Relaxed structures: In0.5Ga0.5As0.9375Sb0.0625/Al0.5625Ga0.4375As0.5Sb0.5 on InP(001)

Each layer is strained to the substrate's lattice, and an alloy is one quasirandom cell.

A superlattice of the two layers (Al14As35Ga20In14Sb13), relaxed in r2SCAN:
96
Lattice="8.3226 0 0 0 8.3226 0 0 0 35.437" pbc="T T T"
Ga 4.138 4.257 0.663
In 4.114 8.234 0.746
In 0.011 4.192 0.769
In 0.052 8.288 0.819
As 6.105 4.194 2.134
As 2.206 4.274 2.218
As 6.227 8.313 2.271
As 2.103 8.212 2.408
In 6.186 2.132 3.745
In 2.121 2.134 3.757
Ga 2.127 6.187 3.781
In 6.205 6.208 3.793
As 0.111 6.129 5.189
As 8.313 2.193 5.271
As 4.054 6.235 5.306
As 4.156 2.082 5.372
Ga 0.036 4.191 6.685
Ga 4.127 4.167 6.674
In 0.034 8.295 6.691
Ga 4.117 8.313 6.681
As 6.225 4.238 7.978
As 2.101 4.147 8.09
As 6.115 8.237 8.085
As 2.2 0.021 8.199
Ga 6.102 6.196 9.435
Ga 2.127 2.124 9.548
In 6.21 2.116 9.542
Ga 2.198 6.208 9.465
Sb 8.304 6.242 10.824
As 0.114 2.087 10.941
As 4.158 6.126 10.95
As 4.059 2.196 11.063
In 0.039 0.047 12.545
Ga 4.119 4.192 12.503
In 4.14 8.292 12.458
In 0.04 4.122 12.557
As 6.133 4.143 13.928
As 6.229 0.03 14.015
As 2.188 4.259 14.058
As 2.114 8.222 14.1
In 2.109 2.078 15.535
Ga 2.111 6.243 15.533
In 6.232 6.222 15.511
In 6.212 2.112 15.572
As 0.106 6.239 16.98
As 4.074 6.246 17.017
As 0.017 2.078 17.113
As 4.143 2.071 17.141
Al 0.112 4.198 18.375
Ga 4.08 4.185 18.398
Al 0.025 8.281 18.411
Ga 4.141 8.294 18.433
As 2.091 4.193 19.833
As 2.084 8.296 19.813
As 6.239 8.272 19.779
Sb 6.246 4.196 19.859
Al 2.09 2.079 21.121
Ga 6.239 1.948 21.224
Al 2.156 6.252 21.226
Al 6.141 6.375 21.346
As 4.111 6.293 22.734
Sb 0.033 2.027 22.752
Sb 4.136 2.05 22.76
Sb 0.026 6.286 22.784
Ga 4.162 4.279 24.166
Al 8.317 4.148 24.284
Al 4.05 8.207 24.284
Al 0.132 0.001 24.422
Sb 2.123 4.181 25.805
Sb 6.196 4.195 25.817
As 2.136 8.275 25.823
Sb 6.21 8.293 25.81
Ga 2.188 1.969 27.23
Ga 6.119 2.075 27.336
Al 2.092 6.345 27.344
Ga 6.239 6.253 27.429
Sb 0.027 2.049 28.743
As 4.117 2.043 28.743
As 4.137 6.274 28.744
As 0.035 6.297 28.754
Ga 4.068 4.16 30.049
Al 0.126 4.284 30.144
Ga 4.158 8.317 30.158
Al 8.321 8.22 30.292
Sb 6.212 4.176 31.547
As 2.128 4.203 31.559
As 2.132 8.285 31.592
As 6.183 8.288 31.604
Al 2.104 2.092 32.867
Ga 6.215 1.994 33.007
Al 2.217 6.234 32.999
Al 6.076 6.319 33.085
Sb 0.007 6.262 34.414
Sb 0.04 2.057 34.47
Sb 4.115 2.141 34.55
As 4.123 6.182 34.557
